Relaxed structures from a DFT study of these cases:
- tetrakis(dimethylamido)titanium adsorbed on a full inhibitor layer of (dimethylamino)trimethylsilane (bound by SiMe3(NMe2) + H* → SiC3H9* + C2H7N; 3.4 per nm²) on amorphous TiO2 with 4.1 OH per nm²
- the reaction O-[C3H9Si]* + Ti(NMe2)4 → O-Ti(NMe2)3* + [C3H9Si]NMe2 (Ti(NMe2)4 = tetrakis(dimethylamido)titanium) at a full inhibitor layer of (dimethylamino)trimethylsilane (bound by SiMe3(NMe2) + H* → SiC3H9* + C2H7N; 3.4 per nm²) on amorphous TiO2 with 4.1 OH per nm²
- tetrakis(dimethylamido)titanium adsorbed on a full inhibitor layer of (dimethylamino)trimethylsilane (bound by SiMe3(NMe2) + H* → SiC3H9* + C2H7N; 3.4 per nm²), less one molecule per cell, on amorphous TiO2 with 4.1 OH per nm²
- the reaction O-H* + Ti(NMe2)4 → O-Ti(NMe2)3* + HNMe2 (Ti(NMe2)4 = tetrakis(dimethylamido)titanium) at a full inhibitor layer of (dimethylamino)trimethylsilane (bound by SiMe3(NMe2) + H* → SiC3H9* + C2H7N; 3.4 per nm²), less one molecule per cell, on amorphous TiO2 with 4.1 OH per nm²
- the reaction O-[C3H9Si]* + Ti(NMe2)4 → O-Ti(NMe2)3* + [C3H9Si]NMe2 (Ti(NMe2)4 = tetrakis(dimethylamido)titanium) at a full inhibitor layer of (dimethylamino)trimethylsilane (bound by SiMe3(NMe2) + H* → SiC3H9* + C2H7N; 3.4 per nm²), less one molecule per cell, on amorphous TiO2 with 4.1 OH per nm²

They can include metastable forms and reference structures, such as a clean host or a free molecule. Learned potentials proposed many of the starting structures, and made any amorphous part.

A slab (C23H70N4O75Si5Ti37), relaxed in r2SCAN+rVV10 with the first 47 atoms held:
214
Lattice="13 0 0 -6.5 11.2583 0 0 0 32.5" pbc="T T F"
O 7.145 3.862 6
O -3.152 5.491 6.403
O 4.19 3.112 6.476
O 3.922 0.177 6.751
Ti 8.773 4.061 6.781
O -2.293 8.465 6.923
O 9.6 2.466 7.042
Ti 5.65 3.967 7.07
Ti -2.344 6.75 7.476
Ti 3.905 1.723 7.724
O 5.365 5.664 7.66
Ti -2.189 10.043 7.885
O -0.652 6.258 7.987
Ti 9.406 1.253 8.396
O 8.118 4.448 8.43
O 4.618 8.38 8.356
O 4.009 11.092 8.418
O 5.609 2.754 8.466
O 7.615 0.843 8.588
O 2.293 1.978 8.579
O -0.467 9.516 8.633
O -3.709 9.711 8.83
Ti 5.281 6.845 9.042
O 4.681 0.531 9.054
O -3.212 6.684 9.059
O 7.301 7.459 9.077
O 1.489 4.777 9.332
O 6.505 10.214 9.358
Ti 4.756 9.804 9.48
Ti 6.247 1.338 9.596
Ti 8.244 5.801 9.605
Ti 0.101 5.889 9.558
Ti -5.105 9.102 9.731
O 9.809 2.031 9.945
O 3.756 6.204 9.909
Ti 1.299 1.832 10.098
Ti 0.307 9.35 10.187
O 2.165 9.78 10.227
O -0.526 1.768 10.281
O 6.402 5.481 10.282
O 0.693 7.411 10.531
Ti 2.87 4.807 10.566
O -1.097 5.112 10.661
O 4.293 3.589 10.766
O 5.373 8.192 10.752
O -0.17 11.157 10.923
O 1.778 0.325 10.963
O 6.78 2.587 11.064
Ti 10.978 1.405 11.202
O 8.902 5.043 11.151
O 1.81 3.073 11.346
O -1.374 8.97 11.266
O 4.442 10.67 11.29
Ti 5.801 4.254 11.446
O -4.338 8.814 11.427
Ti -2.454 4.942 11.835
Ti 2.692 10.105 11.954
O 8.887 0.705 12.054
O 10.767 3.063 12.095
O 1.921 5.524 12.08
Ti 1.488 7.289 12.31
Ti 5.071 7.487 12.339
Ti -2.778 8.587 12.345
O 4.631 5.59 12.433
O 3.117 8.079 12.362
O 0.937 9.358 12.439
O -2.439 6.759 12.547
Ti 7.576 1.812 12.605
Ti -0.696 10.476 12.659
O -2.669 10.66 12.73
Ti -4.377 11.245 12.701
O 6.801 6.952 12.959
O 11.834 1.164 13.118
Ti 1.786 3.284 13.202
O 6.238 3.912 13.336
O 6.424 0.704 13.496
O -5.674 10.238 13.521
O 2.029 1.541 13.596
O 5.374 8.84 13.584
O 8.513 2.822 13.753
O -2.268 4.722 13.787
Ti -1.536 2.973 13.898
O 0.189 3.623 13.948
O 0.543 6.946 13.945
O -1.253 9.126 13.927
O 3.448 10.44 13.945
Ti 5.379 10.747 13.893
Ti 7.272 8.286 14.044
O 3.207 3.92 14.148
H 0.257 6.025 14.059
O -3.833 8.135 14.073
Ti 4.715 4.851 14.2
Ti -2.983 6.406 14.424
Ti 7.587 3.966 14.894
O 8.472 5.515 14.998
O 4.397 6.424 15.035
Ti -0.476 8.314 15.309
H 4.48 1.418 15.434
O 1.251 9.068 15.419
O 10.856 2.462 15.508
O -1.658 6.806 15.511
Ti 2.756 9.981 15.601
O 5.759 11.057 15.592
H -3.993 11.177 15.659
O 5.785 4.17 15.757
O 6.743 7.957 15.758
H 6.041 1.079 16.192
H 0.699 2.454 16.317
Ti 5.072 7.513 16.34
H -4.449 9.584 16.302
C 5.042 1.483 16.371
O 8.113 3.024 16.361
O 3.948 8.909 16.447
H 2.706 3.66 16.491
C -4.478 10.658 16.487
O 9.09 0.262 16.559
Ti 9.553 2.012 16.704
Si 0.324 0.059 16.866
O -1.034 9.075 16.854
Si 5.103 3.229 16.998
H 4.551 0.824 17.092
C 0.427 1.88 17.205
C 3.394 3.91 17.296
H 3.413 4.994 17.412
H -3.857 10.839 17.37
H -0.512 2.273 17.591
H -2.872 5.656 17.664
H 8.493 5.044 17.932
H 1.586 7.681 17.925
H 1.197 2.047 17.963
O 5.073 6.803 18.003
H 0.201 6.594 18.135
H 2.99 3.495 18.222
H 6.221 9.38 18.305
H 1.162 10.776 18.251
O 10.089 2.48 18.362
C 9.435 5.288 18.427
Si -0.515 8.951 18.419
C 6.113 10.466 18.356
H 7.018 2.757 18.502
C 0.676 7.507 18.508
H 5.053 10.698 18.467
C 6.101 3.341 18.566
H 6.364 4.373 18.804
H 6.144 0.122 18.906
H -0.462 4.308 18.937
C 0.333 10.532 18.918
H 9.238 6.112 19.117
H 3.343 8.922 19.153
H -2.865 9.147 19.197
H 3.561 1.584 19.315
Si 10.134 3.823 19.345
H 6.628 10.806 19.26
H 5.508 2.943 19.394
H 2.51 0.174 19.511
H 0.979 7.315 19.541
H -2.215 7.544 19.528
C -1.975 8.608 19.531
Si 4.794 6.951 19.638
C -1.092 4.149 19.816
H 2.753 5.54 19.791
H 0.733 10.441 19.931
C 3.297 0.768 20.005
C 3.884 8.542 20.022
H 4.174 0.126 20.12
H 4.191 4.563 20.108
H 7.103 7.72 20.108
C 3.74 5.543 20.26
H 6.974 5.976 20.346
H -0.673 3.314 20.38
H -1.023 5.044 20.442
H 4.561 9.328 20.357
H 1.976 3.038 20.533
C 6.455 6.926 20.488
H 8.074 3.338 20.641
H -1.769 8.909 20.563
H 0.875 1.663 20.697
H 3.154 8.367 20.817
C 9.133 3.463 20.876
H 6.863 1.255 21.222
C 1.737 2.166 21.163
N 2.86 1.27 21.285
H 3.592 5.677 21.337
H -4.691 9.808 21.326
H 9.477 2.551 21.368
H 9.222 4.286 21.591
H 6.335 7.083 21.563
H 5.614 2.336 21.857
H -4.098 8.3 22.039
C 6.293 1.52 22.125
H 1.43 2.534 22.143
H 0.507 10.193 22.137
C -4.512 9.292 22.271
N 5.557 0.389 22.643
H 7.514 9.129 22.759
Ti 3.654 0.527 22.858
H 7.014 1.913 22.859
C -0.079 10.547 23
N -3.623 10.061 23.104
H -0.663 9.704 23.372
H 0.643 10.834 23.78
H -2.832 8.449 24.228
N 3.183 1.665 24.324
H 4.929 2.826 24.284
C -3.339 9.416 24.368
H 1.354 0.692 24.647
C 3.995 2.741 24.842
H 3.472 3.707 24.775
H -4.258 9.226 24.943
H 1.328 2.432 24.986
H -2.689 10.045 24.986
C 1.941 1.52 25.051
H 4.251 2.584 25.901
H 2.116 1.325 26.12

A slab (C23H70N4O75Si5Ti37), relaxed in r2SCAN+rVV10 with the first 47 atoms held:
214
Lattice="13 0 0 -6.5 11.2583 0 0 0 32.5" pbc="T T F"
O 7.145 3.862 6
O -3.152 5.491 6.403
O 4.19 3.112 6.476
O 3.922 0.177 6.751
Ti 8.773 4.061 6.781
O -2.293 8.465 6.923
O 9.6 2.466 7.042
Ti 5.65 3.967 7.07
Ti -2.344 6.75 7.476
Ti 3.905 1.723 7.724
O 5.365 5.664 7.66
Ti -2.189 10.043 7.885
O -0.652 6.258 7.987
Ti 9.406 1.253 8.396
O 8.118 4.448 8.43
O 4.618 8.38 8.356
O 4.009 11.092 8.418
O 5.609 2.754 8.466
O 7.615 0.843 8.588
O 2.293 1.978 8.579
O -0.467 9.516 8.633
O -3.709 9.711 8.83
Ti 5.281 6.845 9.042
O 4.681 0.531 9.054
O -3.212 6.684 9.059
O 7.301 7.459 9.077
O 1.489 4.777 9.332
O 6.505 10.214 9.358
Ti 4.756 9.804 9.48
Ti 6.247 1.338 9.596
Ti 8.244 5.801 9.605
Ti 0.101 5.889 9.558
Ti -5.105 9.102 9.731
O 9.809 2.031 9.945
O 3.756 6.204 9.909
Ti 1.299 1.832 10.098
Ti 0.307 9.35 10.187
O 2.165 9.78 10.227
O -0.526 1.768 10.281
O 6.402 5.481 10.282
O 0.693 7.411 10.531
Ti 2.87 4.807 10.566
O -1.097 5.112 10.661
O 4.293 3.589 10.766
O 5.373 8.192 10.752
O -0.17 11.157 10.923
O 1.778 0.325 10.963
O 6.776 2.585 11.076
Ti 10.978 1.404 11.2
O 8.9 5.043 11.151
O 1.814 3.077 11.336
O -1.377 8.969 11.254
O 4.437 10.673 11.287
O -4.342 8.806 11.428
Ti 5.8 4.256 11.453
Ti -2.457 4.945 11.835
Ti 2.69 10.105 11.956
O 8.88 0.705 12.066
O 10.748 3.062 12.097
O 1.921 5.51 12.088
Ti 1.486 7.284 12.305
Ti 5.072 7.487 12.338
Ti -2.774 8.587 12.337
O 4.626 5.59 12.436
O 3.115 8.075 12.366
O 0.937 9.357 12.437
O -2.442 6.757 12.548
Ti 7.571 1.812 12.622
Ti 2.132 0.012 12.703
Ti -0.698 10.48 12.655
O -2.666 10.662 12.726
O 6.806 6.956 12.944
O 11.832 1.166 13.112
Ti 1.781 3.328 13.189
O 6.23 3.918 13.349
O 6.415 0.701 13.507
O -5.66 10.26 13.527
O 2.045 1.576 13.574
O 5.387 8.851 13.567
O 8.496 2.811 13.791
O -2.281 4.722 13.792
Ti -1.549 2.973 13.892
O 0.171 3.638 13.913
O 0.508 6.919 13.908
O -1.244 9.118 13.908
O 3.451 10.429 13.942
Ti 5.381 10.753 13.893
H 0.218 5.998 14.012
Ti 7.289 8.3 14.013
O -3.821 8.143 14.07
O 3.182 3.949 14.184
Ti 4.708 4.855 14.208
Ti -2.989 6.41 14.428
Ti 7.577 3.974 14.924
O 8.469 5.524 15.007
O 4.412 6.437 15.037
Ti -0.475 8.303 15.292
O 1.287 8.966 15.408
O 10.839 2.441 15.497
O -1.665 6.813 15.522
H 4.199 1.527 15.592
Ti 2.752 9.944 15.59
O 5.769 11.078 15.587
O 6.77 7.968 15.725
O 5.771 4.179 15.774
H -4.021 10.625 15.803
H 1.461 2.173 15.908
H 5.793 1.096 16.228
Ti 5.11 7.537 16.322
O 8.113 3.06 16.401
O 8.991 0.236 16.497
C 4.84 1.572 16.477
O 3.998 8.942 16.45
H 2.734 4.097 16.633
Ti 9.515 1.966 16.667
H -0.06 2.65 16.69
C -4.586 10.462 16.723
Si 0.338 0.19 16.83
C 0.798 1.983 16.753
O -1.023 9.139 16.797
H -4.73 9.39 16.852
Si 5.075 3.32 17.065
H 4.368 0.964 17.255
C 3.446 4.137 17.456
H -3.945 10.81 17.54
H -2.519 5.328 17.634
H 1.351 2.227 17.663
H 3.596 5.178 17.74
O 5.203 6.866 17.999
H 1.154 7.339 18.078
H -0.388 6.479 18.202
O 10.103 2.286 18.332
H 2.994 3.625 18.31
H 8.851 5.127 18.277
Si -0.728 8.932 18.41
C 5.977 11.059 18.428
H 11.537 0.344 18.544
H 6.975 2.668 18.535
C 9.91 5.137 18.548
H 5.768 9.993 18.509
H 1.24 10.453 18.509
C 6.149 3.376 18.585
C 0.194 7.312 18.605
H 6.56 4.376 18.742
H -0.178 3.714 18.784
H -3.074 8.231 18.776
H 6.251 0.042 18.917
C 0.292 10.358 19.041
H 3.786 9.345 19.082
H -2.921 5.983 19.219
H 0.128 0.081 19.263
C -2.367 8.877 19.3
Si 10.427 3.545 19.368
H -2.806 9.875 19.353
H 5.532 3.127 19.454
H 2.232 1.401 19.553
Si 5.071 7.251 19.613
H 7.193 8.565 19.553
C -0.742 3.549 19.704
H 0.404 7.09 19.655
H 2.77 8.1 19.8
C 3.76 8.562 19.839
H -0.414 2.602 20.142
H 7.454 6.928 20.149
H 0.515 10.237 20.105
H 3.627 5.312 20.204
C 6.768 7.78 20.183
H -2.259 8.508 20.324
H -0.472 4.341 20.407
C 2.529 1.84 20.519
H 2.271 2.901 20.494
H 3.626 1.751 20.587
C 4.525 5.776 20.619
H 8.385 3.133 20.697
H 5.295 5.01 20.712
H -4.753 10.518 20.745
H 3.861 9.038 20.819
C 9.445 3.262 20.927
H 6.746 8.151 21.211
H 12.177 0.047 21.417
H 9.791 2.369 21.453
N 1.869 1.185 21.617
H 9.542 4.11 21.609
H 4.277 6.124 21.627
H -3.312 10.786 21.74
C -4.384 11.018 21.652
H 1.473 5.201 21.984
H 10.608 0.225 22.213
C 5.168 11.237 22.379
H -1.027 5.064 22.459
H -4.896 10.555 22.504
H 5.201 10.185 22.71
H 2.514 4.004 22.768
C 1.581 4.567 22.879
N 0.455 3.674 23.035
Ti 0.913 1.829 23.141
C -0.784 4.365 23.275
N 12.27 0.862 23.35
H -1.604 3.651 23.361
H 1.699 5.235 23.746
H 3.249 0.143 24.08
H -0.742 4.963 24.2
H 10.547 1.102 24.544
C 11.6 0.797 24.63
N 1.979 1.68 24.74
C 3.069 0.759 24.962
H 5.112 11.036 25.047
H 4.005 1.29 25.192
H 12.081 1.458 25.355
H 0.953 3.235 25.706
H 2.865 0.084 25.808
C 1.751 2.514 25.898
H 2.655 3.078 26.175
H 1.463 1.918 26.779

A slab (C23H70N4O75Si5Ti37), relaxed in r2SCAN+rVV10 with the first 47 atoms held:
214
Lattice="13 0 0 -6.5 11.2583 0 0 0 32.5" pbc="T T F"
O 7.145 3.862 6
O -3.152 5.491 6.403
O 4.19 3.112 6.476
O 3.922 0.177 6.751
Ti 8.773 4.061 6.781
O -2.293 8.465 6.923
O 9.6 2.466 7.042
Ti 5.65 3.967 7.07
Ti -2.344 6.75 7.476
Ti 3.905 1.723 7.724
O 5.365 5.664 7.66
Ti -2.189 10.043 7.885
O -0.652 6.258 7.987
Ti 9.406 1.253 8.396
O 8.118 4.448 8.43
O 4.618 8.38 8.356
O 4.009 11.092 8.418
O 5.609 2.754 8.466
O 7.615 0.843 8.588
O 2.293 1.978 8.579
O -0.467 9.516 8.633
O -3.709 9.711 8.83
Ti 5.281 6.845 9.042
O 4.681 0.531 9.054
O -3.212 6.684 9.059
O 7.301 7.459 9.077
O 1.489 4.777 9.332
O 6.505 10.214 9.358
Ti 4.756 9.804 9.48
Ti 6.247 1.338 9.596
Ti 8.244 5.801 9.605
Ti 0.101 5.889 9.558
Ti -5.105 9.102 9.731
O 9.809 2.031 9.945
O 3.756 6.204 9.909
Ti 1.299 1.832 10.098
Ti 0.307 9.35 10.187
O 2.165 9.78 10.227
O -0.526 1.768 10.281
O 6.402 5.481 10.282
O 0.693 7.411 10.531
Ti 2.87 4.807 10.566
O -1.097 5.112 10.661
O 4.293 3.589 10.766
O 5.373 8.192 10.752
O -0.17 11.157 10.923
O 1.778 0.325 10.963
O 6.778 2.584 11.075
Ti 10.978 1.405 11.2
O 8.901 5.041 11.15
O 1.812 3.076 11.34
O -1.378 8.969 11.255
O 4.437 10.675 11.285
O -4.346 8.799 11.429
Ti 5.801 4.255 11.451
Ti -2.457 4.943 11.836
Ti 2.692 10.102 11.957
O 8.881 0.702 12.072
O 10.747 3.062 12.101
O 1.919 5.509 12.085
Ti 1.485 7.284 12.304
Ti 5.077 7.486 12.337
Ti -2.777 8.583 12.337
O 4.626 5.589 12.436
O 3.115 8.072 12.368
O 0.937 9.355 12.435
Ti 7.57 1.81 12.623
O -2.442 6.755 12.55
Ti 2.136 0.026 12.707
Ti -0.701 10.477 12.655
O -2.668 10.661 12.728
O 6.809 6.956 12.94
O 11.832 1.168 13.112
Ti 1.779 3.334 13.194
O 6.233 3.918 13.344
O 6.412 0.702 13.505
O -5.653 10.274 13.533
O 2.05 1.586 13.589
O 5.398 8.86 13.551
O 8.494 2.804 13.8
O -2.284 4.72 13.795
Ti -1.552 2.972 13.899
O 0.17 3.637 13.924
O 0.5 6.906 13.901
O -1.24 9.118 13.909
O 3.458 10.415 13.943
Ti 5.382 10.758 13.894
H 0.207 5.986 13.999
Ti 7.297 8.312 13.996
O -3.815 8.146 14.069
O 3.17 3.97 14.192
Ti 4.71 4.856 14.205
Ti -2.994 6.406 14.43
Ti 7.572 3.97 14.925
O 8.457 5.525 15.006
O 4.456 6.431 15.055
Ti -0.468 8.29 15.284
O 1.302 8.941 15.389
H 3.967 1.588 15.482
O 10.836 2.431 15.5
O -1.671 6.81 15.523
Ti 2.764 9.915 15.589
O 5.751 11.091 15.591
O 6.781 8.003 15.711
O 5.755 4.138 15.763
H -4.081 10.673 15.871
H 5.585 1.079 15.989
H 1.238 2.281 16.032
C 4.663 1.562 16.325
Ti 5.149 7.532 16.343
O 8.113 3.067 16.406
O 8.963 0.22 16.461
O 3.998 8.909 16.476
Ti 9.495 1.946 16.649
H 2.736 4.254 16.666
O -0.998 9.127 16.794
C -4.643 10.487 16.789
Si 0.259 0.179 16.889
C 0.674 1.989 16.92
H -4.77 9.41 16.899
H -0.202 2.632 17.005
Si 5.011 3.254 17.006
H 4.229 0.919 17.095
C 3.456 4.17 17.48
H -4.011 10.834 17.613
H 1.318 2.168 17.785
H 3.694 5.17 17.844
O 5.359 6.852 18.007
H 1.395 7.551 18.039
H -0.04 6.516 18.134
O 10.048 2.199 18.332
H 2.965 3.633 18.297
H 6.81 2.291 18.409
Si -0.664 8.911 18.398
H 5.556 9.897 18.38
C 5.82 10.952 18.415
H 11.399 0.268 18.526
C 6.117 3.126 18.496
H -2.421 5.263 18.459
H 1.117 10.637 18.497
H 6.699 4.038 18.636
C 0.44 7.406 18.554
H 8.857 5.003 18.728
H -2.827 7.806 18.811
H 6.046 0.048 18.938
C 0.194 10.432 19.044
C 9.844 4.91 19.189
C -2.274 8.62 19.286
H -2.907 9.509 19.254
H 6.433 11.119 19.305
H 5.506 2.977 19.391
H 7.283 8.875 19.439
H 3.839 9.101 19.441
H 3.253 1.711 19.478
H -0.346 3.318 19.54
H 0.663 7.192 19.603
Si 5.44 7.177 19.637
Si 10.195 3.147 19.681
H 7.891 7.251 19.746
H 2.475 0.191 19.961
C 7.095 7.958 19.997
H -3.118 5.582 20.05
H 3.064 7.644 20.058
C 3.978 8.243 20.1
H 0.442 10.329 20.105
C 2.609 1.248 20.243
H 1.625 1.729 20.181
C -1.057 2.964 20.291
H 4.533 4.953 20.336
H -2.12 8.356 20.336
H -0.827 1.918 20.509
H 7.952 2.657 20.62
H 2.205 4.169 20.559
H 6.272 5.049 20.638
C 5.34 5.615 20.654
H 5.203 1.264 21.024
C 8.984 2.532 20.957
H 0.816 5.182 20.976
H 7.186 8.188 21.063
H 4.083 8.614 21.123
H 9.143 1.469 21.155
H -0.879 3.527 21.211
C 1.761 4.767 21.358
H -2.046 10.976 21.436
N 3.166 1.384 21.569
H 2.433 5.617 21.553
C 4.473 0.788 21.695
H 5.142 5.896 21.693
H 6.026 10.807 21.673
H 9.098 3.069 21.903
H -5.238 10.595 21.981
C -6.182 10.905 22.433
N 1.556 3.972 22.544
H 4.834 0.886 22.719
H 11.338 1.399 22.785
N 0.41 0.996 22.939
Ti 1.968 2.114 22.854
H 6.578 10.188 23.235
H -0.04 5.116 23.344
C 12.161 1.44 23.515
C 0.966 4.751 23.61
H 1.577 5.636 23.849
H -0.762 2.472 23.866
H 3.965 3.665 24.103
H 11.869 0.814 24.371
H 0.876 4.157 24.524
N 2.809 1.972 24.56
C 3.823 2.944 24.913
H 4.793 2.463 25.108
H 1.796 0.312 25.321
C 2.573 1.017 25.616
H 3.548 3.504 25.82
H 3.484 0.447 25.852
H 2.256 1.513 26.546

A slab (C15H46O75Si5Ti36), relaxed in r2SCAN+rVV10 with the first 47 atoms held:
177
Lattice="13 0 0 -6.5 11.2583 0 0 0 30" pbc="T T F"
O 7.145 3.862 6
O -3.152 5.491 6.403
O 4.19 3.112 6.476
O 3.922 0.177 6.751
Ti 8.773 4.061 6.781
O -2.293 8.465 6.923
O 9.6 2.466 7.042
Ti 5.65 3.967 7.07
Ti -2.344 6.75 7.475
Ti 3.905 1.723 7.724
O 5.365 5.664 7.66
Ti -2.189 10.043 7.885
O -0.652 6.258 7.987
Ti 9.406 1.253 8.396
O 8.118 4.448 8.43
O 4.618 8.38 8.356
O 4.009 11.092 8.418
O 5.609 2.754 8.466
O 7.615 0.843 8.588
O 2.293 1.978 8.579
O -0.467 9.516 8.633
O -3.709 9.711 8.83
Ti 5.281 6.845 9.042
O 4.681 0.531 9.054
O -3.212 6.684 9.059
O 7.301 7.459 9.077
O 1.489 4.777 9.332
O 6.505 10.214 9.357
Ti 4.756 9.804 9.48
Ti 6.247 1.338 9.596
Ti 8.244 5.801 9.605
Ti 0.101 5.889 9.558
Ti -5.105 9.102 9.731
O 9.809 2.031 9.945
O 3.756 6.204 9.909
Ti 1.299 1.832 10.098
Ti 0.307 9.35 10.187
O 2.165 9.78 10.227
O -0.526 1.768 10.281
O 6.402 5.481 10.282
O 0.693 7.411 10.531
Ti 2.87 4.807 10.566
O -1.097 5.112 10.661
O 4.293 3.589 10.766
O 5.373 8.192 10.752
O -0.17 11.157 10.923
O 1.778 0.325 10.963
O 6.779 2.585 11.073
Ti 10.978 1.404 11.2
O 8.901 5.041 11.151
O 1.813 3.075 11.34
O -1.378 8.969 11.253
O 4.435 10.675 11.286
Ti 5.802 4.254 11.45
O -4.346 8.803 11.429
Ti -2.456 4.944 11.835
Ti 2.689 10.106 11.957
O 8.878 0.705 12.07
O 10.75 3.062 12.098
O 1.922 5.512 12.087
Ti 1.486 7.285 12.306
Ti 5.073 7.486 12.337
Ti -2.776 8.586 12.335
O 4.63 5.587 12.436
O 3.116 8.076 12.366
O 0.936 9.358 12.436
O -2.442 6.757 12.546
Ti 7.569 1.814 12.623
Ti 2.132 0.018 12.706
Ti -0.701 10.481 12.652
O -2.668 10.664 12.724
O 6.807 6.957 12.94
O 11.833 1.166 13.113
Ti 1.784 3.323 13.194
O 6.238 3.911 13.344
O 6.411 0.704 13.504
O -5.66 10.267 13.53
O 2.046 1.576 13.59
O 5.39 8.856 13.56
O 8.501 2.806 13.796
O -2.277 4.723 13.792
Ti -1.545 2.974 13.893
O 0.177 3.636 13.922
O 0.514 6.925 13.914
O -1.245 9.119 13.903
O 3.451 10.427 13.949
Ti 5.379 10.757 13.898
H 0.223 6.005 14.021
Ti 7.292 8.306 14.002
O -3.818 8.145 14.067
O 3.186 3.95 14.184
Ti 4.715 4.85 14.204
Ti -2.987 6.412 14.427
Ti 7.584 3.971 14.924
O 8.47 5.525 15.006
O 4.43 6.431 15.033
Ti -0.478 8.312 15.292
O 1.282 8.981 15.419
H 4.169 1.531 15.528
O 10.843 2.439 15.495
O -1.667 6.82 15.522
Ti 2.758 9.941 15.6
O 5.753 11.087 15.594
O 6.774 7.979 15.715
O 5.774 4.163 15.769
H -4.057 10.708 15.809
H 1.3 2.265 16.024
H 5.769 1.085 16.141
Ti 5.125 7.527 16.322
C 4.817 1.554 16.41
O 8.126 3.063 16.404
O 9.008 0.234 16.511
O 3.994 8.919 16.455
H 2.732 4.101 16.639
Ti 9.525 1.968 16.671
C -4.608 10.498 16.728
O -1.045 9.158 16.784
H -4.728 9.419 16.816
Si 0.292 0.179 16.869
C 0.698 1.988 16.891
H -0.18 2.631 16.931
Si 5.066 3.283 17.039
H 4.356 0.925 17.176
C 3.451 4.114 17.457
H -3.969 10.828 17.552
H 1.301 2.179 17.782
H 3.616 5.147 17.762
H -2.536 5.36 17.771
O 5.253 6.834 17.988
H 1.133 7.365 18.024
H -0.395 6.478 18.148
O 10.124 2.3 18.332
H 2.999 3.59 18.304
H 8.812 5.135 18.341
Si -0.761 8.927 18.395
H 5.653 9.899 18.42
C 5.907 10.958 18.429
H 6.938 2.539 18.49
H 1.2 10.452 18.525
H 11.487 0.269 18.572
C 6.143 3.28 18.558
C 0.179 7.314 18.558
H 6.597 4.258 18.726
C 9.859 5.137 18.655
H -3.099 8.197 18.737
H 6.207 0.029 18.946
H -0.224 3.915 19.119
H 3.727 9.204 19.11
C 0.25 10.345 19.054
C -2.401 8.838 19.279
H 6.554 11.138 19.293
H 5.523 3.044 19.427
Si 10.345 3.518 19.437
H -3.002 5.96 19.362
H -2.856 9.828 19.365
H 7.218 8.597 19.504
H 0.402 7.077 19.602
Si 5.149 7.195 19.61
C -0.855 3.537 19.925
H 2.809 7.902 19.858
C 3.768 8.426 19.872
H 7.546 6.977 20.114
C 6.831 7.804 20.146
H 0.471 10.202 20.116
H -0.51 2.533 20.179
H 3.87 5.143 20.213
H -2.289 8.439 20.291
H 8.218 3.141 20.64
C 4.721 5.688 20.624
H 5.555 4.994 20.73
H -0.699 4.176 20.798
H 3.861 8.912 20.846
C 9.274 3.155 20.918
H 6.808 8.181 21.171
H 9.52 2.185 21.354
H 4.441 6.024 21.627
H 9.409 3.914 21.693
